Relaxed structures: I-42d CuGaS2(110) on F-43m BeSe(110)

1 cell of CuGaS2(110) on 2 of BeSe(110), with [1-11] along [1-1-2]; the film is strained by −1.5% and −2.8% in the plane and +1.7% along its normal. The learned potential PET-MAD placed the film on the substrate, for up to three pairs of terminations. DFT then relaxed up to 6 Å on each side of the interface, with the rest of the substrate held and the rest of the film rigid, and the same atoms of each slab alone.

The interface (20 Be, 12 Cu, 12 Ga, 24 S and 20 Se atoms), relaxed in r2SCAN+rVV10:
88
Lattice="3.6455 5.1555 0 -3.6455 5.1555 0 0 0 53.76" pbc="T T F"
Se 0.002 1.208 7.067
Se 0.002 6.363 7.067
Be -1.821 7.365 7.614
Be 1.825 7.365 7.614
Be 0.003 0.011 8.945
Be 0.003 5.167 8.945
Se -1.821 3.871 9.007
Se 1.824 3.871 9.007
Se 0.001 1.28 10.814
Se 0.001 6.436 10.814
Be -1.821 7.729 10.836
Be 1.824 7.729 10.836
Be 0 0 12.635
Se -1.823 3.867 12.635
Se 1.823 3.867 12.635
Be 0 5.155 12.635
Se 0 1.289 14.458
Be -1.823 2.578 14.458
Be 1.823 2.578 14.458
Se 0 6.444 14.458
Be 0 0 16.281
Se -1.823 3.867 16.281
Se 1.823 3.867 16.281
Be 0 5.155 16.281
Se 0 1.289 18.103
Be -1.823 2.578 18.103
Be 1.823 2.578 18.103
Se 0 6.444 18.103
Se -1.822 3.869 19.905
Se 1.822 3.872 19.915
Be -3.64 5.155 19.926
Be -0.006 5.157 19.921
Be -1.826 2.596 21.729
Se 0.007 6.448 21.736
Be -1.818 7.708 21.7
Se -0.005 1.293 21.755
Se -1.817 3.858 23.515
Se 1.817 3.895 23.499
Be -3.586 5.127 23.566
Be -0.064 5.164 23.573
S 0.031 6.219 25.343
S -0.001 1.112 25.36
Ga -1.739 7.563 25.402
Cu 1.812 7.588 25.423
S -1.796 3.669 27.306
S 1.806 3.658 27.296
Cu 0.006 5.028 27.257
Ga 0.005 10.119 27.28
S 0.016 1.082 29.169
S 0.002 6.234 29.184
Cu -1.81 7.578 29.197
Ga 1.826 7.568 29.195
S -1.82 3.664 31.092
S 1.844 3.666 31.092
Ga 0.011 4.992 31.092
Cu 0.012 10.169 31.093
S 0.003 1.088 32.999
S 0.021 6.243 32.999
Ga -1.81 7.571 32.999
Cu 1.833 7.589 33
S -1.801 3.666 34.906
S 1.825 3.664 34.906
Cu 0.012 5.014 34.908
Ga 0.011 10.148 34.906
S 0.021 1.087 36.813
S 0.003 6.243 36.814
Cu -1.812 7.589 36.815
Ga 1.835 7.571 36.813
S -1.82 3.664 38.72
S 1.844 3.666 38.72
Ga 0.011 4.992 38.72
Cu 0.012 10.169 38.722
S 0.003 1.088 40.628
S 0.021 6.243 40.628
Ga -1.81 7.571 40.628
Cu 1.833 7.589 40.629
S -1.805 3.636 42.534
Cu 0.006 4.997 42.526
Ga 0.034 10.149 42.524
S 1.843 3.663 42.557
S 0.06 1.138 44.39
S -0.081 6.251 44.427
Ga 1.79 7.51 44.445
Cu 1.805 2.652 44.65
Ga 0.154 4.513 45.837
Cu -0.029 9.764 45.799
S -1.788 3.547 46.367
S 1.899 3.61 46.715

The strained slab of I-42d CuGaS2(110) alone (12 Cu, 12 Ga and 24 S atoms), relaxed in r2SCAN+rVV10:
48
Lattice="3.6455 5.1555 0 -3.6455 5.1555 0 0 0 35.84" pbc="T T F"
S 0.075 6.201 7.049
S 0.028 0.984 7.411
Ga -1.67 7.107 7.932
Cu 1.782 7.201 7.966
Cu -0.014 5.222 9.104
Ga -0.034 10.103 9.333
S -1.766 3.72 9.389
S 1.738 3.682 9.354
S 0.02 1.062 11.246
S 0.021 6.24 11.216
Cu -1.815 7.576 11.252
Ga 1.858 7.573 11.257
S -1.817 3.666 13.15
S 1.848 3.668 13.15
Ga 0.015 4.994 13.15
Cu 0.015 10.171 13.152
S 0.007 1.089 15.058
S 0.025 6.244 15.058
Ga -1.806 7.572 15.058
Cu 1.837 7.591 15.059
S -1.798 3.668 16.965
S 1.829 3.666 16.965
Cu 0.015 5.015 16.966
Ga 0.015 10.149 16.965
S 0.025 1.089 18.872
S 0.007 6.245 18.872
Cu -1.808 7.591 18.873
Ga 1.839 7.572 18.872
S -1.817 3.666 20.779
S 1.848 3.668 20.779
Ga 0.015 4.994 20.779
Cu 0.015 10.171 20.781
S 0.007 1.089 22.687
S 0.025 6.244 22.686
Ga -1.806 7.572 22.686
Cu 1.837 7.591 22.688
S -1.801 3.637 24.592
S 1.847 3.665 24.616
Cu 0.009 4.998 24.584
Ga 0.038 10.151 24.582
S 0.064 1.139 26.449
S -0.077 6.253 26.485
Ga 1.794 7.511 26.504
Cu 1.808 2.653 26.708
Ga 0.158 4.515 27.896
Cu -0.025 9.765 27.858
S -1.784 3.548 28.426
S 1.902 3.612 28.774
